Relaxed point defects in Ag2CuPTe4 (I-4)

Each is one defect in a periodic cell, named by the atoms that it adds and removes. Nearby atoms may have rearranged, and its site needn't be the most stable one. Unless it was free, the lattice is the bulk crystal's, which may come from another functional.

One interstitial Br atom (Ag12BrCu6P6Te24, charge -1), loosely relaxed in r2SCAN+rVV10:
49
Lattice="-9.4095 3.1365 -5.7329 -3.1365 9.4095 5.7329 3.1365 9.4095 -5.7329" pbc="T T T"
Ag -6.433 9.112 -8.645
P -3.3 12.282 -8.476
Te -4.883 10.84 -7.159
Te -7.741 13.952 -7.196
Te -7.924 7.421 -7.083
Te -2.43 13.606 -6.478
Cu -6.18 12.544 -5.818
Ag -9.38 15.543 -5.714
Cu -6.341 18.818 -5.655
Cu -6.201 6.285 -5.612
Ag -3.203 9.644 -5.28
Ag -3.417 16.333 -5.231
Te -0.978 11.033 -4.54
Te 1.566 7.854 -4.439
Te -7.594 10.991 -4.384
Te -4.778 14.124 -4.363
Te -7.553 4.532 -4.305
Te -7.648 17.09 -4.338
Te -4.898 7.821 -4.064
Ag -9.367 6.235 -3.048
P 0.228 9.422 -3.013
Ag -3.034 12.27 -3.023
P 0.09 15.387 -2.959
Ag -3.181 18.512 -2.982
P -6.342 9.434 -2.874
Br -2.975 4.92 -2.768
P -6.324 15.571 -2.827
Ag -9.324 12.386 -2.737
Te -1.395 7.96 -1.857
Te -1.547 1.673 -1.655
Te -7.968 8.081 -1.484
Ag -4.369 6.908 -1.374
Te -11.062 10.636 -1.448
Te -4.788 10.774 -1.401
Te -7.835 14.249 -1.308
Te -5.035 17.204 -1.345
Te -1.842 14.047 -1.173
Cu -3.064 3.507 -0.591
Cu -2.991 9.285 -0.412
Cu -3.051 16.146 -0.388
Ag 0.093 6.444 -0.178
Ag -6.191 12.622 0.139
Te -3.829 13.872 0.936
Te -1.597 4.733 1.136
Te -1.586 10.638 1.293
Te -4.183 7.799 1.381
Te -8.024 10.977 1.436
P -2.906 12.226 2.694
Ag -3.067 9.49 5.57

One interstitial Br atom (Ag12BrCu6P6Te24, charge +1), relaxed in r2SCAN+rVV10:
49
Lattice="-9.4095 3.1365 -5.7329 -3.1365 9.4095 5.7329 3.1365 9.4095 -5.7329" pbc="T T T"
Ag -6.095 12.459 -11.323
Ag -6.316 9.641 -8.604
Ag -6.231 15.873 -8.33
Te -7.816 7.789 -7.142
Te -4.603 11.235 -7.135
Te -7.859 13.927 -7.124
Cu -6.38 12.407 -5.81
Ag -9.348 15.749 -5.752
Cu -6.208 18.56 -5.759
Cu -6.344 6.353 -5.708
Ag -3.079 9.52 -5.676
Ag -3.025 15.438 -5.332
Te 1.304 7.933 -4.434
Te -4.932 7.978 -4.377
Te -1.286 11.035 -4.377
Te -5.15 14.137 -4.395
Te -7.719 10.947 -4.28
Te -7.738 4.873 -4.212
Te -7.711 17.291 -4.227
Ag -3.231 17.518 -3.208
Ag -3.158 12.683 -3.044
P -6.315 3.295 -2.882
Ag -3.146 6.379 -2.908
P -6.283 9.452 -2.867
P 0.027 9.487 -2.931
Ag -9.533 12.512 -2.832
P -6.46 15.64 -2.841
Te -1.533 8.16 -1.487
Te -4.731 10.912 -1.512
Te -1.51 14.309 -1.491
Te -4.669 4.579 -1.402
Te -7.982 14.313 -1.393
Te -10.937 10.671 -1.315
Te -4.957 16.918 -1.282
Te -1.197 1.921 -1.163
Te -7.518 7.971 -1.211
Cu -3.094 9.649 -0.155
Ag -0.046 6.37 -0.076
Ag -6.169 12.71 -0.134
Cu -3.111 15.654 -0.104
Cu -3.038 3.25 0.016
Te -8.442 11.333 0.973
Te -4.126 7.684 1.164
Te -1.73 11.078 1.385
Te -4.453 14.134 1.43
Te -1.603 4.729 1.46
Br -6.319 10.859 2.717
P -3.017 6.218 2.842
P -3.023 12.65 2.85

One interstitial Br atom (Ag12BrCu6P6Te24, atomic moments summing to 0.7 μB), relaxed in r2SCAN+rVV10:
49
Lattice="-9.4095 3.1365 -5.7329 -3.1365 9.4095 5.7329 3.1365 9.4095 -5.7329" pbc="T T T"
Ag -6.083 12.276 -11.15
Ag -6.283 9.777 -8.762
Ag -6.236 15.845 -8.349
Te -7.731 7.916 -7.25
Te -4.58 11.259 -7.189
Te -7.878 13.929 -7.116
Cu -6.399 6.406 -5.756
Ag -3.077 9.449 -5.784
Cu -6.38 12.39 -5.841
Cu -6.134 18.507 -5.727
Ag -3.079 15.394 -5.369
Te 1.15 7.942 -4.484
Te -4.919 7.955 -4.386
Te -1.374 11.025 -4.377
Te -5.173 14.1 -4.38
Te -7.787 4.887 -4.275
Te -7.706 10.926 -4.287
Te -7.718 17.271 -4.283
Ag -3.314 17.668 -3.516
Ag -3.159 12.696 -3.007
P -6.297 3.341 -2.933
P -6.244 9.456 -2.871
P -0.026 9.507 -2.913
P -6.466 15.655 -2.855
Ag -3.144 6.449 -2.829
Ag -9.456 12.56 -2.812
Te -4.713 10.903 -1.476
Te -1.512 14.342 -1.476
Te -4.65 4.563 -1.398
Te -1.504 8.174 -1.378
Te -4.862 16.954 -1.443
Te -7.497 7.938 -1.254
Te -7.936 14.349 -1.336
Te -10.809 10.723 -1.237
Te -0.992 1.981 -0.936
Cu -3.127 9.633 -0.057
Ag -6.17 12.665 -0.075
Cu -3.228 15.572 -0.113
Cu -3.068 3.168 -0.009
Ag -0.045 6.258 -0.01
Ag -0.009 12.584 -0.007
Te -8.488 11.364 0.895
Te -4.119 7.579 1.1
Te -1.669 4.667 1.488
Te -1.769 11.088 1.464
Te -4.514 14.13 1.499
Br -6.251 10.868 2.769
P -2.983 6.258 2.881
P -3.024 12.699 2.944
